Relaxed structures from a DFT study of an O vacancy near the interface of HfO2 on Si(001)

They can include metastable forms and reference structures, such as a clean host or a free molecule. Learned potentials proposed many of the starting structures, and made any amorphous part.

A periodic cell (H8Hf78O179Si208), relaxed in HSE06:
473
Lattice="10.8885 10.8885 0 -10.8885 10.8885 0 -0.3885 -0.5417 31.6355" pbc="T T T"
O 1.339 9.351 0.175
O 1.344 20.243 0.181
O 1.188 4.136 0.307
O 1.195 15.042 0.311
Si -3.246 8.393 0.397
Si 7.648 8.397 0.4
Si 0.17 10.479 0.4
Si -5.509 10.723 0.449
Si 5.391 10.735 0.443
Si 0.171 21.367 0.406
Si 2.406 3.071 0.559
Si 2.399 13.96 0.577
Si -0.017 5.186 0.661
Si 2.403 8.227 0.702
Si -5.048 15.859 0.731
Si 5.839 15.861 0.73
Si -0.021 16.08 0.669
Si 2.4 19.113 0.712
Si -3.438 14.072 0.767
Si 7.45 14.074 0.768
Si 1.238 1.312 1.687
Si -1.552 9.482 1.699
Si 9.338 9.484 1.706
Si 1.23 12.198 1.692
Si -1.579 4.034 1.942
Si 3.98 4.104 1.933
Si -4.189 6.798 1.899
Si 6.7 6.8 1.897
Si -6.952 9.51 1.89
Si 3.941 9.516 1.877
Si -4.346 12.23 1.869
Si 6.547 12.233 1.875
Si -1.581 14.92 1.945
Si 3.981 14.994 1.939
Si 1.146 6.749 1.97
Si 1.142 17.639 1.982
Si -2.865 10.87 3.124
Si 8.026 10.872 3.128
Si -0.156 2.605 3.155
Si -5.601 8.126 3.237
Si 5.286 8.13 3.231
Si -0.254 8.155 3.206
Si -8.335 10.907 3.187
Si 2.556 10.907 3.183
Si -0.159 13.492 3.161
Si -0.256 19.045 3.215
Si 2.592 5.444 3.276
Si -2.837 5.477 3.304
Si -5.668 13.552 3.297
Si 5.223 13.554 3.301
Si 2.592 16.333 3.282
Si -2.838 16.367 3.304
Si 1.198 4.018 4.531
Si -4.217 9.515 4.531
Si 1.162 9.524 4.521
Si 6.671 9.516 4.53
Si 1.197 14.905 4.535
Si 1.161 20.415 4.526
Si 3.916 6.81 4.624
Si -7.013 12.209 4.636
Si -1.529 12.191 4.552
Si 3.875 12.209 4.636
Si 9.364 12.195 4.552
Si -4.258 14.957 4.579
Si 6.633 14.958 4.582
Si 3.916 17.697 4.63
Si -1.503 6.809 4.659
Si -1.505 17.697 4.663
Si -0.127 5.399 5.928
Si 2.52 8.17 5.922
Si -5.594 10.846 5.92
Si -0.184 10.849 5.929
Si 5.294 10.846 5.921
Si 10.704 10.852 5.933
Si -2.884 13.578 5.91
Si 8.008 13.579 5.911
Si -0.128 16.286 5.931
Si 2.52 19.059 5.925
Si 2.525 2.699 5.96
Si 5.27 5.419 5.955
Si -2.9 8.171 5.951
Si 7.986 8.171 5.953
Si 2.525 13.586 5.961
Si 5.272 16.306 5.958
Si 1.164 1.333 7.292
Si -1.517 4.052 7.266
Si 3.901 4.058 7.312
Si -4.254 6.796 7.291
Si 1.205 6.773 7.303
Si 6.631 6.796 7.29
Si -6.976 9.502 7.273
Si -1.535 9.505 7.316
Si 3.912 9.5 7.271
Si 9.352 9.506 7.317
Si -4.248 12.22 7.286
Si 1.163 12.219 7.29
Si 6.642 12.22 7.286
Si -1.52 14.939 7.266
Si 3.902 14.945 7.314
Si 1.204 17.662 7.304
Si -0.179 2.701 8.649
Si -2.874 5.427 8.611
Si -5.635 8.135 8.643
Si 5.253 8.135 8.644
Si -8.337 10.865 8.618
Si 2.551 10.863 8.617
Si -0.18 13.587 8.647
Si -2.877 16.315 8.61
Si 2.556 5.42 8.686
Si -0.177 8.127 8.659
Si -2.9 10.864 8.673
Si 7.988 10.865 8.675
Si -5.614 13.575 8.654
Si 5.276 13.574 8.655
Si 2.556 16.308 8.686
Si -0.179 19.017 8.659
Si -1.53 1.353 10.011
Si 1.177 4.045 10.029
Si -4.232 4.082 9.967
Si -6.957 6.777 10.034
Si -1.535 6.755 10.016
Si 3.931 6.777 10.034
Si -9.679 9.502 9.98
Si -4.289 9.492 10.013
Si 1.21 9.5 9.981
Si 6.598 9.493 10.014
Si -7.004 12.211 10
Si -1.531 12.239 10.01
Si 3.885 12.209 9.999
Si 1.176 14.932 10.026
Si -4.234 14.97 9.968
Si -1.539 17.644 10.013
Si -0.136 -0.01 11.331
Si -2.876 2.752 11.34
Si -2.946 8.087 11.35
Si 7.941 8.089 11.349
Si -0.137 10.876 11.33
Si -2.878 13.638 11.339
Si 2.538 2.674 11.386
Si -5.587 5.394 11.37
Si -0.171 5.409 11.4
Si 5.301 5.394 11.372
Si 2.558 8.15 11.36
Si -8.332 8.152 11.358
Si -5.666 10.853 11.371
Si 5.223 10.854 11.374
Si 2.538 13.56 11.382
Si -0.175 16.297 11.393
Si -1.538 9.487 12.577
Si 9.348 9.491 12.575
Si -4.312 12.313 12.615
Si 6.576 12.318 12.616
Si 3.932 4.026 12.71
Si 1.239 6.766 12.715
Si 3.931 14.914 12.705
Si 1.232 17.656 12.705
Si 1.188 1.322 12.782
Si -1.53 4.06 12.786
Si -4.266 6.728 12.793
Si 6.621 6.729 12.793
Si -7.012 9.487 12.776
Si 3.877 9.485 12.778
Si 1.188 12.208 12.778
Si -1.531 14.947 12.781
Si -2.909 10.925 13.797
Si 7.981 10.932 13.796
Si -0.202 8.142 13.946
Si -0.206 19.032 13.941
Si 2.641 5.404 14.082
Si -5.676 8.082 14.123
Si 5.215 8.083 14.128
Si -5.624 13.579 14.119
Si 5.265 13.587 14.12
Si 2.63 16.293 14.067
Si -0.134 2.723 14.158
Si -2.899 5.371 14.198
Si -8.352 10.857 14.18
Si 2.535 10.855 14.179
Si -0.135 13.61 14.152
Si -2.897 16.258 14.192
Si -4.219 9.588 15.14
Si 6.67 9.596 15.138
Si -1.658 1.322 15.288
Si -1.652 12.204 15.283
Si -1.424 6.765 15.399
Si -9.779 9.417 15.407
Si 1.113 9.415 15.412
Si -1.428 17.656 15.394
Si 1.301 4.09 15.502
Si -6.932 12.19 15.546
Si 3.956 12.192 15.536
Si 1.297 14.98 15.493
Si -4.311 4.036 15.593
Si -6.986 6.714 15.594
Si 3.919 6.715 15.615
Si -4.301 14.911 15.584
Si -2.78 8.345 16.422
Si 8.104 8.347 16.419
Si -0.569 10.597 16.548
Si 10.318 10.598 16.543
Si 1.98 7.611 16.633
Si 1.976 18.501 16.626
Si 0.328 5.859 16.71
Si -5.344 10.871 16.736
Si 5.541 10.878 16.733
Si 0.324 16.749 16.701
Si -3.215 13.177 16.757
Si 7.665 13.187 16.762
Si 2.905 2.961 16.875
Si 2.899 13.846 16.863
Si 5.137 5.198 17.091
Si 5.105 16.105 17.087
O -1.72 9.489 17.188
O 9.172 9.486 17.185
O -3.901 7.659 17.33
O 6.977 7.661 17.322
O -4.26 11.997 17.296
O 6.619 12.006 17.3
O 4.026 4.013 17.546
O 4.016 14.897 17.541
H -2.519 13.716 17.95
O -0.292 0.407 18.008
H -2.526 2.839 17.953
H 2.187 8.043 18.032
O -5.893 9.904 17.957
O 4.993 9.906 17.951
O -0.3 11.299 18.012
H 2.196 18.927 18.025
O -0.023 5.405 18.218
O 2.324 13.188 18.239
O -0.034 16.297 18.208
O 2.338 2.316 18.264
O -5.24 5.81 18.506
O 5.726 5.753 18.516
Hf -4.917 7.979 19.033
Hf 5.978 7.995 19.032
Hf -1.664 10.219 19.299
Hf 9.238 10.215 19.295
O -3.165 8.962 19.42
O 7.729 8.966 19.406
Hf 0.998 12.279 19.447
Hf 0.995 1.394 19.45
O -9.208 10.303 19.534
O 1.677 10.293 19.536
O -6.988 7.901 19.588
O 3.908 7.895 19.572
Hf -7.205 10.002 19.704
Hf 3.68 10.002 19.699
O -0.35 2.821 19.771
O -0.31 13.721 19.784
O -2.28 6.15 19.868
O -2.803 11.772 19.89
O 8.105 11.774 19.859
O 4.34 11.955 19.927
O -2.308 17.025 19.858
Hf -0.765 4.848 19.975
O -6.555 11.954 19.956
Hf -0.771 15.737 19.961
O -4.915 13.899 20.055
O 5.999 13.904 20.066
Hf -6.943 14.059 20.223
Hf 3.971 14.059 20.216
O -0.769 8.744 20.294
O -0.77 19.624 20.309
O 2.486 4.562 20.495
Hf -4.026 4.957 20.502
O 2.521 15.459 20.491
Hf -4.055 15.836 20.456
O -5.398 9.726 20.624
O 5.497 9.722 20.603
O -4.357 7.108 20.739
O 6.523 7.117 20.736
Hf 6.266 11.77 20.748
O -2.378 14.656 20.655
O -0.39 0.364 20.771
O -2.361 3.813 20.793
O -0.395 11.261 20.772
Hf -4.638 11.773 20.786
O 2.105 12.875 21.045
O 4.819 5.06 21.059
Hf 3.337 6.619 21.135
O -8.802 12.868 21.056
O 4.857 15.946 21.074
Hf 3.34 17.503 21.141
Hf -2.494 7.838 21.176
Hf -2.499 18.726 21.168
Hf -1.657 1.993 21.38
Hf -1.672 12.889 21.379
O 0.349 5.273 21.55
Hf -10.028 9.574 21.473
Hf 0.854 9.571 21.47
O 0.356 16.159 21.536
O 1.518 7.642 21.58
O -7.944 10.07 21.628
O 2.944 10.089 21.627
O 1.527 18.529 21.586
O -3.274 9.893 21.896
O 7.633 9.88 21.883
O 7.344 12.771 22.146
O -3.567 12.814 22.195
O 4.066 13.765 22.237
Hf 1.676 3.806 22.298
O -6.461 7.662 22.326
O 4.422 7.68 22.316
O -6.858 13.782 22.251
Hf 1.671 14.695 22.276
O -1.78 6.3 22.442
O -1.74 17.242 22.428
O -3.985 15.832 22.504
O -0.198 2.803 22.557
O 5.264 11.354 22.623
O -0.214 13.701 22.554
Hf 5.707 9.114 22.74
O -5.646 11.361 22.651
Hf -7.691 11.748 22.741
Hf 3.226 11.775 22.721
O -0.736 8.701 22.814
Hf -5.183 9.102 22.753
O 3.048 5.449 22.934
O 3.046 16.31 22.938
O -0.69 19.624 22.86
Hf 0.15 6.756 23.007
Hf 0.174 17.648 23.008
O -3.466 7.956 23.244
O 7.422 7.964 23.246
Hf -5.87 15.43 23.231
Hf 5.069 15.435 23.168
O -9.805 10.636 23.262
O 1.056 10.602 23.284
O -1.644 11.644 23.396
O 9.231 11.655 23.408
O 2.049 2.247 23.685
Hf 8.624 9.747 23.714
Hf -2.271 9.752 23.713
O 2.041 13.138 23.659
Hf -3.075 5.983 24.012
Hf -3.046 16.901 24.026
Hf 0.223 1.47 24.095
O 0.882 5.04 24.062
Hf -4.12 12.375 24.099
Hf 0.221 12.359 24.086
Hf 6.824 12.399 24.064
O 0.874 15.919 24.062
O 6.231 14.237 24.21
O 1.639 7.734 24.338
O -4.209 10.354 24.429
O 6.675 10.368 24.432
O -4.921 14.133 24.413
O 1.651 18.589 24.362
O -5.148 5.994 24.468
O 5.734 6.008 24.52
O -7.575 10.616 24.486
O 3.32 10.671 24.477
O 4.971 8.616 24.743
O -5.903 8.581 24.755
O -0.949 17.532 24.844
Hf 2.625 6.008 24.945
O -0.913 6.657 24.854
Hf 2.64 16.832 24.951
O 3.672 4.258 25.087
O 3.724 15.097 25.14
O -2.308 4.434 25.227
Hf 1.679 9.592 25.246
O -2.34 15.307 25.223
Hf -9.217 9.562 25.26
O 0.261 2.851 25.547
O 5.143 12.33 25.517
O 0.25 13.738 25.544
O -5.764 12.216 25.597
O -2.022 9.604 25.701
O 8.874 9.612 25.701
Hf -0.353 4.801 25.774
O -3.224 7.023 25.822
Hf 4.834 10.333 25.839
O -10.136 11.282 25.795
O 0.756 11.3 25.8
O -2.904 12.398 25.765
O 7.999 12.4 25.769
Hf -0.368 15.684 25.772
O -3.233 17.943 25.843
Hf -6.094 10.262 25.891
Hf -5.198 7.242 26.087
Hf 5.679 7.29 26.097
Hf -6.498 13.889 26.391
O 1.432 5.659 26.546
O -7.216 6.814 26.485
O 3.667 6.846 26.489
Hf 4.336 13.858 26.51
O 1.425 16.521 26.549
Hf -1.456 7.767 26.558
Hf -1.467 18.657 26.568
O 0.363 8.722 26.718
O 3.104 9.517 26.747
O 0.355 19.597 26.731
Hf -3.076 3.29 26.846
O -7.82 9.478 26.78
Hf -3.08 14.168 26.856
O 5.94 15.035 26.894
O -4.939 15.055 26.911
O -4.653 9.173 27.045
O 6.236 9.221 27.033
O 2.531 2.69 27.346
Hf -2.86 10.74 27.315
Hf 8.036 10.76 27.306
Hf 0.503 1.819 27.362
O -1.094 3.383 27.363
Hf 0.477 12.714 27.371
O 2.477 13.582 27.404
O -1.104 14.276 27.358
O -0.969 5.993 27.517
O -0.983 16.879 27.51
O -1.04 0.487 27.865
O -6.371 11.189 27.943
O 4.522 11.269 27.895
O -1.051 11.373 27.865
O -3.757 12.578 28.035
O 7.137 12.592 28.03
Hf 2.342 6.648 28.113
O -4.771 6.718 28.109
O 6.117 6.74 28.114
Hf 2.338 17.534 28.108
O -1.962 8.896 28.207
O 8.91 8.896 28.212
O 1.451 11.104 28.547
O -9.436 11.095 28.556
O -3.056 4.328 28.73
O 3.692 5.278 28.678
Hf -0.047 9.715 28.686
Hf 3.152 9.939 28.735
O -3.051 15.217 28.742
O 3.668 16.151 28.683
Hf -0.053 20.603 28.693
Hf -7.751 9.915 28.793
O -6.14 13.825 28.78
O 4.744 13.836 28.793
Hf -5.026 4.872 28.883
Hf -5.029 15.776 28.885
Hf -0.779 4.62 29.023
O -9.228 8.447 28.984
O 1.685 8.461 28.964
Hf -0.815 15.517 29.031
O 0.555 2.971 29.087
O 0.503 13.866 29.116
Hf 2.526 3.607 29.165
O 1.222 5.353 29.188
Hf -4.516 8.466 29.174
Hf 6.399 8.487 29.174
O -3.937 10.425 29.175
O 6.96 10.447 29.175
Hf 2.465 14.517 29.212
O 1.196 16.256 29.195
O -6.489 8.451 29.267
O 4.428 8.509 29.26
Hf -5.233 12.039 29.275
Hf 5.669 12.053 29.278
O -3.401 7.372 30.508
O 7.496 7.376 30.51
O -0.652 10.233 30.516
O 10.23 10.228 30.523
O -6.417 10.878 30.669
O 4.502 10.912 30.67
O -5.501 4.852 30.805
O -8.113 13.325 30.763
O 2.761 13.32 30.778
O -5.504 15.736 30.806
O -1.101 5.1 30.918
H -3.61 13.188 30.926
H 7.273 13.188 30.926
O -1.109 15.999 30.931
H 2.664 7.009 31.182
H 2.662 17.89 31.195
O -4.785 9.033 31.616
O 6.118 9.045 31.612
